Relaxed surfaces of Ir2B3 (P63/mmc)

Miller indices refer to the conventional cell with roughly a = 3.1 Å, c = 12.2 Å. A slab's termination, or an adsorbate's site, needn't be the most stable one. Unless it was free, the lattice is the bulk crystal's, which may come from another functional.

A (0001) slab (12 B and 8 Ir atoms), relaxed in RPBE:
20
Lattice="3.1361 0 0 0 5.4318 0 0 0 26.5352" pbc="T T F"
B 1.568 0.856 7.818
Ir 0 1.91 8.523
Ir 1.568 4.384 8.574
B 1.568 0.875 9.693
B 0 3.657 9.77
B 0 1.821 10.641
B 1.568 4.548 10.673
Ir 1.568 0.938 11.873
Ir 0 3.626 11.938
B 1.568 4.545 13.248
B 0 1.829 13.288
Ir 1.568 0.91 14.598
Ir 0 3.654 14.662
B 0 1.832 15.862
B 1.568 4.537 15.894
B 1.568 0.941 16.765
B 0 3.59 16.842
Ir 0 1.668 17.961
Ir 1.568 4.626 18.012
B 0 3.572 18.717

A (0001) slab with CO added as an adsorbate (24 B, 1 C, 16 Ir and 1 O atoms), relaxed in RPBE with the first 30 atoms held:
42
Lattice="3.1361 5.4318 0 -3.1361 5.4318 0 0 0 26.5352" pbc="T T F"
B -1.568 6.288 6.568
B 1.568 6.288 6.568
Ir 0 1.91 7.273
Ir -1.568 4.384 7.324
Ir 1.568 4.384 7.324
Ir 0 7.342 7.273
B -1.568 6.306 8.443
B 1.568 6.306 8.443
B 0 3.657 8.52
B 0 9.089 8.52
B 0 1.821 9.391
B -1.568 4.548 9.423
B 1.568 4.548 9.423
B 0 7.253 9.391
Ir -1.568 6.37 10.623
Ir 1.568 6.37 10.623
Ir 0 3.626 10.688
Ir 0 9.058 10.688
B 0 1.829 12.038
B -1.568 4.545 11.998
B 1.568 4.545 11.998
B 0 7.261 12.038
Ir -1.568 6.342 13.348
Ir 1.568 6.342 13.348
Ir 0 3.654 13.412
Ir 0 9.086 13.412
B 0 1.832 14.612
B -1.568 4.537 14.644
B 1.568 4.537 14.644
B 0 7.264 14.612
B 0 3.62 15.512
B -1.675 6.312 15.575
B 1.675 6.312 15.575
B 0 9.047 15.586
Ir 0 1.983 16.745
Ir 0 7.027 16.674
Ir -1.435 4.503 16.797
Ir 1.435 4.503 16.797
B 0 8.95 17.372
B 0 3.762 18.244
C 0 3.62 19.718
O 0 3.476 20.869

A (0001) slab (24 B and 16 Ir atoms), relaxed in RPBE with the first 30 atoms held:
40
Lattice="3.1361 5.4318 0 -3.1361 5.4318 0 0 0 26.5352" pbc="T T F"
B -1.568 6.288 6.568
B 1.568 6.288 6.568
Ir 0 1.91 7.273
Ir -1.568 4.384 7.324
Ir 1.568 4.384 7.324
Ir 0 7.342 7.273
B -1.568 6.306 8.443
B 1.568 6.306 8.443
B 0 3.657 8.52
B 0 9.089 8.52
B 0 1.821 9.391
B -1.568 4.548 9.423
B 1.568 4.548 9.423
B 0 7.253 9.391
Ir -1.568 6.37 10.623
Ir 1.568 6.37 10.623
Ir 0 3.626 10.688
Ir 0 9.058 10.688
B 0 1.829 12.038
B -1.568 4.545 11.998
B 1.568 4.545 11.998
B 0 7.261 12.038
Ir -1.568 6.342 13.348
Ir 1.568 6.342 13.348
Ir 0 3.654 13.412
Ir 0 9.086 13.412
B 0 1.832 14.612
B -1.568 4.537 14.644
B 1.568 4.537 14.644
B 0 7.264 14.612
B 0 3.633 15.535
B -1.651 6.333 15.563
B 1.651 6.333 15.563
B 0 8.994 15.58
Ir 0 1.954 16.749
Ir 0 7.017 16.687
Ir -1.493 4.534 16.794
Ir 1.493 4.534 16.794
B 0 8.924 17.374
B 0 3.764 17.962
